Relaxed structures: Im-3m Ta(110) on F-43m YPtSb(110)

4 cells of Ta(110) on 1 of YPtSb(110), with [1-10] along [1-10]; the film is strained by −0.3% and −0.3% in the plane and +0.5% along its normal. The learned potential PET-MAD placed the film on the substrate, for up to three pairs of terminations. DFT then relaxed up to 6 Å on each side of the interface, with the rest of the substrate held and the rest of the film rigid, and the same atoms of each slab alone.

The interface (Pt10Sb10Ta20Y10), relaxed in r2SCAN+rVV10:
50
Lattice="4.6425 0 0 0 6.5655 0 0 0 46.08" pbc="T T F"
Sb 2.32 6.561 6.704
Y 2.323 3.272 6.805
Pt 0.002 4.957 6.999
Y 0 0.022 9.128
Pt 2.319 1.679 9.108
Sb 4.642 3.266 9.134
Sb 2.321 0 11.446
Y 2.321 3.283 11.446
Pt 0 4.924 11.446
Y 0 0 13.767
Pt 2.321 1.641 13.767
Sb 0 3.283 13.767
Sb 2.321 0 16.088
Y 2.321 3.283 16.088
Pt 0 4.924 16.088
Y 0 0 18.41
Pt 2.321 1.641 18.41
Sb 0 3.283 18.41
Sb 2.321 0 20.731
Y 2.321 3.283 20.731
Pt 0 4.924 20.731
Y 0 0 23.052
Pt 2.321 1.641 23.052
Sb 0 3.283 23.052
Pt 0 4.891 25.295
Sb 2.321 0.008 25.361
Y 2.321 3.259 25.43
Y 0 0.095 27.551
Sb 0 3.466 27.798
Pt 2.321 1.745 27.969
Ta 2.321 3.404 30.053
Ta 2.321 0.036 30.193
Ta 4.642 1.677 30.197
Ta 0 5.025 30.252
Ta 2.32 1.728 32.428
Ta 4.642 0.09 32.508
Ta 4.642 3.347 32.45
Ta 2.32 4.996 32.478
Ta 2.321 0.08 34.777
Ta 4.642 1.721 34.777
Ta 2.321 3.363 34.777
Ta 4.642 5.004 34.777
Ta 0.001 0.079 37.148
Ta 2.322 1.721 37.148
Ta 0.001 3.362 37.148
Ta 2.322 5.003 37.148
Ta 2.327 0.078 39.364
Ta 0.006 1.719 39.364
Ta 2.327 3.361 39.364
Ta 0.006 5.002 39.364

The strained slab of Im-3m Ta(110) alone (Ta20), relaxed in r2SCAN+rVV10:
20
Lattice="4.6425 0 0 0 6.5655 0 0 0 22.4" pbc="T T F"
Ta 2.317 0.097 6.636
Ta 4.638 1.738 6.637
Ta 2.317 3.38 6.636
Ta 4.638 5.021 6.636
Ta 4.639 0.097 8.876
Ta 2.317 1.738 8.876
Ta 4.639 3.38 8.876
Ta 2.317 5.021 8.876
Ta 2.317 0.097 11.201
Ta 4.638 1.738 11.201
Ta 2.317 3.38 11.201
Ta 4.638 5.021 11.201
Ta 4.64 0.096 13.572
Ta 2.318 1.737 13.572
Ta 4.64 3.379 13.572
Ta 2.318 5.02 13.572
Ta 2.324 0.095 15.789
Ta 0.002 1.736 15.789
Ta 2.324 3.377 15.789
Ta 0.002 5.019 15.789
